Relaxed structures: amorphous Nb83Zr17 oxide

A learned potential made each cell by melting and quenching, and DFT then relaxed it at 0 K.

A cell of the glass, with its volume free (Nb24O70Zr5), relaxed in r2SCAN+rVV10:
99
Lattice="11.2414 0 0 0 11.2414 0 0 0 11.2414" pbc="T T T"
O 1.931 0.329 0.009
O 9.596 5.643 0.04
Zr 7.705 6.464 0.098
O 5.736 3.22 0.205
O 6.235 7.932 0.156
O 4.003 6.6 0.343
O 10.992 2.039 0.379
O 10.039 8.157 0.435
O 8.656 3.369 0.845
Nb 0.056 6.688 0.845
O 0.421 4.767 1.112
O 6.046 0.519 1.28
O 3.73 10.37 1.268
Nb 9.652 9.642 1.504
Zr 5.818 9.693 1.475
O 6.767 5.223 1.59
O 0.215 10.677 1.576
O 3.471 1.641 1.704
Nb 5.308 2.103 1.67
O 7.858 9.862 1.758
O 1.215 7.628 1.883
O 8.249 7.226 2.061
Nb 2.104 11.071 2.096
Zr 4.711 5.874 2.213
Nb 8.003 3.965 2.471
O 5.058 8.01 2.462
O 4.36 3.81 2.707
O 10.568 6.17 2.842
O 6.831 2.686 2.896
O 1.683 3.45 2.895
O 2.929 6.148 3.134
O 9.838 3.424 3.211
Nb 0.129 4.43 3.191
O 10.069 8.92 3.277
O 2.147 9.631 3.251
O 1.959 1.009 3.547
O 5.692 10.162 3.633
Nb 3.151 2.545 3.66
Nb 9.067 7.362 3.703
Nb 2.165 7.749 3.758
O 4.762 1.399 3.886
O 8.109 5.292 4.02
O 5.717 6.182 3.979
Zr 5.711 8.242 4.437
O 7.715 8.129 4.683
O 0.636 4.801 4.94
O 3.657 8.126 4.905
O 1.015 7.364 5.098
Nb 5.249 0.006 5.247
Nb 6.743 5.238 5.402
O 5.163 4.232 5.476
O 7.15 0.371 5.626
O 2.961 2.926 5.572
O 7.379 3.263 5.613
O 9.783 6.657 5.572
O 3.297 0.115 5.8
O 5.246 9.513 6.161
O 3.352 6.115 6.298
Nb 0.008 6.01 6.356
O 5.953 6.854 6.392
O 5.223 1.42 6.668
Nb 7.17 1.899 6.748
Nb 3.744 4.368 6.741
Zr 3.973 7.884 7.002
O 9.146 1.789 7.138
O 7.747 5.324 7.101
Nb 2.883 1.314 7.161
O 1.082 1.889 7.177
O 10.61 4.365 7.172
O 2.326 8.982 7.489
O 1.984 4.745 7.732
Nb 10.586 2.614 7.915
O 0.375 7.107 7.898
O 3.732 2.81 8.125
O 5.063 4.871 8.104
Nb 6.737 6.27 8.354
O 3.004 0.136 8.639
O 6.574 2.595 8.555
O 5.383 7.773 8.673
O 3.076 6.957 8.948
Nb 1.415 8.37 8.975
O 11.018 1.118 9.155
O 8.002 7.126 9.346
O 9.5 3.215 9.438
Nb 2.069 5.178 9.515
Nb 5.223 3.377 9.599
O 0.414 9.739 9.708
O 0.595 4.057 9.811
O 6.487 5.223 10.015
O 4.526 1.495 10.241
O 2.897 9.075 10.246
O 3.473 4.275 10.252
O 1.057 6.751 10.444
Nb 4.465 7.929 10.382
Nb 3.67 11.14 10.45
O 5.168 9.91 10.584
Nb 11.229 0.249 10.732
Nb 10.3 3.675 11.058
O 9.543 10.858 11.197

A cell of the glass, with its volume free (Nb24O70Zr5), relaxed in r2SCAN+rVV10:
99
Lattice="11.2681 0 0 0 11.2681 0 0 0 11.2681" pbc="T T T"
O 5.972 1.117 0.094
O 2.928 1.338 0.137
Nb 0.674 8.409 0.097
Nb 1.245 0.712 0.471
Nb 4.034 8.375 0.51
Nb 7.323 10.775 0.713
O 2.33 7.68 0.757
O 0.326 2.343 1
O 7.314 3.535 1.032
O 6.942 6.158 1.147
O 3.791 10.364 1.142
Nb 9.796 2.74 1.282
O 8.404 9.519 1.52
O 10.991 8.673 1.61
O 8.55 1.212 1.743
O 9.643 4.458 1.926
O 4.744 8.342 2.194
O 0.882 11.232 2.234
Nb 7.93 5.263 2.394
O 6.108 10.869 2.437
O 9.151 6.786 2.561
Nb 9.385 8.563 2.986
Nb 4.513 10.236 3.009
O 10.358 2.214 3.192
O 9.716 10.676 3.553
Nb 8.89 1.023 3.743
O 7.805 3.441 3.698
O 4.743 2.974 3.767
O 3.68 0.544 3.874
O 2.432 9.488 3.877
Nb 0.646 10.305 3.863
O 7.271 5.871 4.061
O 7.816 8.58 4.071
O 1.656 2.736 4.163
O 10.851 8.662 4.195
O 7.138 0.927 4.444
O 4.878 9.128 4.597
Nb 6.337 2.658 4.664
Nb 3.255 2.161 4.829
O 0.6 0.358 5.039
Nb 11.081 2.787 5.02
O 10.241 4.438 5.008
O 2.837 6.845 5.14
O 9.513 1.737 5.439
Nb 6.789 7.674 5.418
Nb 3.205 8.597 5.513
Zr 8.37 4.881 5.7
O 3.514 4.025 5.767
O 5.331 6.453 5.862
O 5.152 1.614 6.033
O 6.711 3.772 6.078
O 8.13 6.785 6.326
O 1.604 9.164 6.398
Nb 3.679 5.656 6.543
O 2.712 1.459 6.626
O 6.527 9.02 6.631
O 0.502 2.767 6.713
O 3.858 10.224 6.992
O 1.883 5.708 7.445
O 3.729 7.865 7.385
Nb 4.396 0.887 7.589
O 8.789 4.357 7.601
O 10.532 6.805 7.968
O 0.502 10.669 8.114
Zr 1.078 1.47 8.163
O 10.032 1.542 8.197
Zr 5.276 9.001 8.219
Nb 2.11 9.589 8.208
O 4.283 4.938 8.288
O 8.976 9.346 8.258
O 5.536 11.021 8.723
O 2.803 0.21 8.885
Nb 9.27 3.135 8.866
Nb 0.724 5.817 8.9
O 6.315 7.459 8.895
O 4.611 2.11 9.017
O 11.016 4.272 8.972
O 1.472 8.158 9.149
O 2.077 2.846 9.152
Nb 9.656 7.873 9.199
Zr 9.851 10.947 9.173
O 7.554 2.44 9.358
Nb 3.44 3.998 9.659
O 3.833 9.327 9.843
O 6.74 4.75 9.862
O 2.222 5.321 10.138
O 0.162 0.86 10.163
O 10.467 9.306 10.249
Nb 6.628 6.444 10.431
O 8.437 7.118 10.366
O 11.112 6.849 10.479
O 8.43 11.253 10.535
Zr 4.335 0.059 10.552
Nb 6.394 2.954 10.842
O 9.535 3.191 10.763
O 4.837 6.882 11.008
O 4.65 3.713 11.11
O 1.479 10.122 11.122
O 6.004 9.733 11.172

A cell of the glass, with its volume free (Nb24O70Zr5), relaxed in r2SCAN+rVV10:
99
Lattice="11.3816 0 0 0 11.3816 0 0 0 11.3816" pbc="T T T"
O 8.67 10.581 0.247
O 11.225 11.302 0.396
Nb 8.249 3.187 0.729
O 8.984 4.968 0.858
O 10.442 7.066 0.905
O 9.436 1.563 1.054
Zr 0.593 8.641 1.124
O 2.072 10.049 1.133
Nb 1.568 0.418 1.329
O 6.246 9.171 1.328
O 2.188 2.395 1.85
O 7.195 2.593 2.082
O 1.45 7.259 2.222
Zr 9.632 11.131 2.235
Nb 9.258 6.351 2.344
O 7.946 7.529 2.418
O 10.78 9.558 2.386
O 5.111 0.726 2.616
O 0.133 1.101 2.638
O 5.052 3.948 2.907
O 0.207 4.42 3.02
O 5.373 7.005 3.005
O 2.544 0.137 3.106
O 7.865 10.265 3.092
Nb 1.006 2.725 3.186
Nb 6.296 8.908 3.315
Nb 5.759 2.238 3.415
O 4.369 9.355 3.442
O 8.808 4.88 3.539
O 2.819 5.246 3.512
Nb 1.243 6.208 3.747
O 10.53 6.725 3.752
Nb 4.733 5.556 3.851
O 9.361 0.638 4.027
Nb 4.025 11.104 4.091
O 6.025 10.569 4.637
O 7.071 1.784 4.656
O 4.437 1.752 4.832
O 1.832 2.621 4.813
O 7.065 8.067 4.777
Nb 7.83 11.36 4.84
Nb 10.058 5.05 5.012
O 1.805 7.495 5.021
O 5.973 4.974 5.221
O 10.274 3.11 5.427
O 0.461 5.359 5.426
O 3.915 6.251 5.577
O 8.735 9.825 5.711
O 3.123 11.229 5.851
O 9.116 6.05 6.223
Zr 3.061 2.049 6.319
Zr 8.175 7.862 6.428
Nb 2.696 7.318 6.706
O 3.926 8.767 6.664
O 7.599 0.3 6.85
O 10.284 0.476 6.905
O 3.975 3.777 6.905
Nb 5.144 5.278 6.946
Nb 10.558 2.37 7.105
O 6.487 7.022 7.136
O 1.105 2.006 7.266
O 10.141 8.777 7.328
O 1.58 8.882 7.391
Nb 9.193 10.474 7.595
O 5.186 10.634 7.681
O 8.828 2.778 7.827
Nb 3.088 10.341 7.798
O 11.045 4.129 7.937
O 1.668 6.291 8.001
O 4.199 6.604 8.028
O 7.535 9.234 8
O 6.43 4.536 8.094
O 3.281 1.013 8.203
Zr 5.48 8.44 8.259
Nb 6.535 0.265 8.522
O 1.403 10.849 8.75
Nb 0.192 8.903 8.789
O 6.245 2.016 8.85
Nb 0.9 4.881 9.039
O 8.466 0.208 9.12
Nb 7.625 3.552 9.107
O 10.621 7.129 9.083
O 3.695 9.328 9.159
Nb 1.632 1.401 9.251
O 10.345 10.244 9.324
O 1.963 3.392 9.369
O 11.093 1.488 9.459
O 8.688 5.106 9.544
O 5.997 8.034 10.13
O 6.334 10.691 10.179
O 8.787 2.34 10.367
Nb 9.701 6.392 10.507
O 0.847 8.539 10.46
Nb 9.717 0.592 10.649
O 0.011 5.183 10.612
O 8.506 7.84 10.752
O 6.879 3.682 10.944
O 2.19 1.057 10.998
Nb 7.101 9.187 11.111

A cell of the glass, with its volume free (Nb24O70Zr5), relaxed in r2SCAN+rVV10:
99
Lattice="11.2707 0 0 0 11.2707 0 0 0 11.2707" pbc="T T T"
O 4.594 3.846 0.171
O 7.222 3.488 0.629
Nb 5.457 8.242 0.568
O 9.931 9.616 0.809
O 2.488 5.486 0.95
O 9.487 5.937 0.971
O 7.376 7.591 1.022
O 3.896 9.478 0.96
O 6.361 9.941 1.194
O 5.027 1.331 1.32
O 5.03 6.373 1.273
Nb 9.136 7.904 1.403
Nb 3.628 11.236 1.451
Zr 5.557 3.092 1.822
Zr 9.94 4.125 1.81
O 0.548 4.228 2.1
O 7.649 0.225 2.281
O 9.51 2.206 2.262
O 2.049 0.045 2.496
O 3.615 3.526 2.631
Nb 2.261 4.718 2.788
O 10.246 7.502 2.932
O 5.567 8.307 2.864
O 8.328 9.01 3.089
O 4.823 10.944 3.141
Nb 6.44 10.143 3.233
O 6.996 2.57 3.374
O 3.225 6.316 3.442
Nb 5.051 6.572 3.375
Nb 8.674 1.137 3.495
O 6.072 4.907 3.528
O 8.909 4.7 3.591
O 9.998 11.073 3.934
Nb 0.853 0.066 3.971
O 0.437 1.948 3.986
Nb 9.95 8.862 4.286
O 0.495 9.458 4.253
Nb 7.54 3.999 4.519
O 1.637 4.257 4.532
O 7.201 0.112 4.658
O 8.745 2.349 5.209
O 5.432 6.99 5.163
O 3.572 2.349 5.305
O 5.607 9.636 5.314
O 1.829 0.462 5.423
Nb 1.612 2.579 5.445
O 10.599 7.456 5.598
O 8.802 9.213 5.771
O 6.262 2.153 6.185
Nb 6.151 11.254 6.34
O 7.836 4.345 6.428
Nb 5.721 8.134 6.717
O 0.323 2.516 6.775
Nb 4.474 2.761 6.923
O 4.57 0.556 7.131
Nb 8.212 2.473 7.131
O 2.587 3.681 7.051
O 5.265 4.498 7.062
O 10.367 0.179 7.232
O 0.406 5.296 7.189
O 7.784 0.584 7.343
Nb 11.062 7.117 7.331
O 6.944 6.885 7.467
O 6.695 9.718 7.504
Zr 8.97 10.064 7.573
O 4.26 7.89 7.688
O 1.59 7.626 7.839
O 1.864 0.69 8.2
Nb 6.579 5.2 8.286
O 9.606 6.503 8.325
O 10.575 8.911 8.29
Nb 0.179 1.251 8.391
Nb 1.462 4.374 8.445
O 9.464 2.508 8.496
O 6.992 3.076 8.646
O 4.076 2.532 8.735
O 3.325 9.898 8.994
Nb 2.713 8.259 9.225
Zr 3.735 0.629 9.278
O 0.834 2.9 9.354
O 2.822 5.319 9.361
O 8.104 5.011 9.594
O 5.509 5.637 9.631
O 8.675 9.971 9.612
O 5.618 0.245 9.821
O 0.263 5.516 9.805
O 11.025 0.074 9.929
Nb 9.797 5.815 10.181
O 1.138 8.778 10.283
O 6.142 8.783 10.264
Nb 10.651 9.535 10.268
Nb 8.142 2.99 10.355
O 3.837 7.493 10.596
O 8.163 1.202 10.675
O 9.773 7.682 10.678
Zr 7.104 10.699 10.7
O 9.794 3.764 11.009
Nb 3.864 5.447 10.99
O 2.933 0.621 11.122

A cell of the glass, with its volume free (Nb24O70Zr5), relaxed in r2SCAN+rVV10:
99
Lattice="11.388 0 0 0 11.388 0 0 0 11.388" pbc="T T T"
O 0.35 0.796 0.225
Nb 8.959 3.917 0.182
Nb 7.468 7.045 0.616
O 0.457 6.388 0.808
O 9.033 5.723 1.034
O 5.154 10.964 1.023
O 1.688 2.698 1.292
O 3.879 7.778 1.307
O 6.736 8.777 1.292
O 1.99 10.028 1.313
O 7.854 3.049 1.399
O 6.104 6.065 1.543
O 10.459 3.269 1.596
O 3.781 3.955 1.558
O 9.478 0.878 1.864
Nb 11.324 1.732 1.956
Nb 10.535 6.87 2.017
O 8.752 7.881 2.014
Zr 4.185 5.857 2.335
O 11.27 8.513 2.593
Nb 2.854 8.873 2.595
Nb 5.008 0.284 2.738
O 3.326 1.087 2.679
Nb 7.971 1.608 2.672
O 6.001 1.861 2.699
O 7.156 11.028 2.941
Nb 2.651 2.892 3.007
Nb 7.674 9.193 3.072
O 0.091 11.384 3.133
O 4.298 9.734 3.161
O 10.74 5.91 3.517
O 2.837 7.138 3.529
O 0.937 2.419 3.581
O 2.83 4.605 3.848
O 9.256 9.639 3.97
O 8.687 2.425 4.095
O 5.144 5.598 4.108
O 6.516 8.198 4.082
Nb 11.21 9.876 4.088
O 1.758 9.326 4.263
O 5.056 0.155 4.749
O 4.054 2.64 4.652
O 8.562 6.876 4.677
Nb 6.683 6.325 4.965
O 7.394 4.608 5.202
O 11.179 8.048 5.288
Zr 1.9 7.487 5.449
Nb 10.182 6.458 5.476
Nb 3.71 4.387 5.745
O 10.038 4.411 5.836
O 0.738 5.842 5.759
Nb 5.152 1.575 5.907
O 6.915 1.874 5.877
O 10.94 10.673 5.882
Nb 8.503 3.198 6.056
O 3.333 6.137 6.184
O 2.246 3.458 6.437
O 9.525 1.586 6.493
O 6.048 6.803 6.575
O 4.965 3.509 6.91
Zr 0.503 4.225 6.95
O 2.017 8.534 7.157
O 9.713 6.68 7.318
Nb 9.915 11.307 7.304
O 4.953 0.532 7.546
O 7.985 11.087 7.594
O 7.787 3.657 7.68
O 10.632 3.217 8.171
O 7.525 8.011 8.292
O 9.952 9.522 8.306
O 4.408 8.504 8.444
O 1.015 5.277 8.489
Nb 6.479 0.141 8.617
Nb 5.818 7.312 8.551
O 10.885 0.686 8.697
O 5.413 5.542 8.807
Nb 9.413 7.868 8.82
Nb 2.483 8.828 8.956
Zr 6.255 3.75 9.072
O 6.775 1.719 9.423
O 1.28 10.264 9.507
Nb 11.042 2.334 9.706
O 10.95 7.213 9.71
O 1.487 2.693 9.884
O 2.1 7.383 9.906
O 6.233 10.241 9.896
O 4.582 3.248 10.195
Nb 0.723 5.797 10.279
O 7.567 4.546 10.432
O 3.446 9.807 10.485
O 9.396 2.278 10.646
O 10.783 4.401 10.574
O 6.019 7.481 10.56
O 8.587 7.634 10.584
O 2.385 4.938 10.871
O 3.077 1.093 11.063
Nb 2.998 3.19 11.122
Nb 1.911 11.087 11.122
Zr 5.169 9.253 11.348

A cell of the glass, with its volume free (Nb24O70Zr5), relaxed in r2SCAN+rVV10:
99
Lattice="11.4286 0 0 0 11.4286 0 0 0 11.4286" pbc="T T T"
Nb 2.438 9.403 0.139
O 8.21 4.645 0.18
O 5.67 4.895 0.156
O 0.808 1.319 0.397
O 8.223 1.162 0.453
Nb 10.396 0.933 0.644
Nb 2.767 1.455 0.673
Nb 6.454 0.525 0.756
O 1.798 5.905 0.998
O 4.115 9.225 1.189
O 2.673 3.188 1.332
O 6.725 10.241 1.323
O 10.293 10.612 1.297
Nb 5.782 8.45 1.413
O 4.832 1.272 1.541
O 7.853 6.939 1.512
O 1.333 9.305 1.549
O 10.904 4.439 1.645
Nb 6.891 5.167 1.599
O 5.206 6.715 2.074
O 2.516 0.539 2.225
Zr 1.621 4.533 2.436
O 9.813 1.623 2.473
O 8.165 4.089 2.598
O 5.505 4.185 2.769
Zr 11.161 9.709 2.818
O 7.014 1.173 3.023
O 9.92 8.011 3.229
O 6.659 8.667 3.161
Zr 5.219 2.328 3.347
O 0.688 2.777 3.399
Zr 9.905 3.957 3.486
O 3.098 5.249 3.54
O 0.495 11.32 3.591
O 6.819 6.083 3.847
Nb 7.989 7.549 3.806
Nb 8.676 0.985 3.881
O 0.274 5.213 3.91
O 0.942 8.211 3.867
O 9.384 10.567 3.948
Nb 1.665 1.32 3.958
Nb 4.762 5.955 3.991
O 3.399 2.073 4.061
O 9.357 5.866 4.358
Nb 11.014 6.881 4.545
O 4.119 7.557 4.735
O 9.242 2.52 4.784
O 5.748 2.476 5.275
Zr 2.36 8.328 5.306
O 2.534 10.303 5.301
O 8.058 8.471 5.401
O 5.06 5.015 5.592
O 8.111 0.174 5.712
O 1.329 1.229 5.861
O 1.112 6.668 5.911
Nb 9.378 9.938 5.944
O 10.428 8.055 5.959
O 11.086 10.49 5.953
Nb 6.01 3.671 6.669
O 7.456 5.023 6.794
Nb 1.548 11.048 6.817
O 7.481 2.411 7.051
O 1.537 8.862 7.166
O 10.212 5.915 7.492
Nb 7.584 0.648 7.598
Nb 0.258 7.352 7.598
O 8.933 10.525 7.748
O 2.958 0.135 7.947
O 5.855 0.113 7.892
O 4.84 3.437 8.103
Nb 8.616 5.325 8.213
O 0.282 11.11 8.285
O 10.517 8.462 8.514
O 1.26 6.57 8.924
O 8.183 1.411 9.229
O 8.033 6.798 9.202
O 4.279 9.405 9.167
Nb 4.366 11.111 9.219
O 6.964 3.978 9.308
O 9.454 4.111 9.408
Nb 10.725 10.121 9.509
Nb 5.083 3.677 10.12
O 3.597 4.989 10.061
O 10.096 0.24 10.339
O 3.922 2.234 10.476
Nb 8.105 2.812 10.491
O 0.639 4.611 10.474
O 0.762 9.608 10.465
O 5.774 0.003 10.552
Nb 2.128 5.934 10.575
O 9.101 9.124 10.657
O 2.732 7.737 10.774
Nb 8.352 7.545 10.943
O 3.044 11.165 10.894
O 6.458 8.042 11.138
O 6.346 2.537 11.222
O 10.026 6.541 11.178
O 9.946 2.752 11.301
Nb 10.409 4.686 11.273
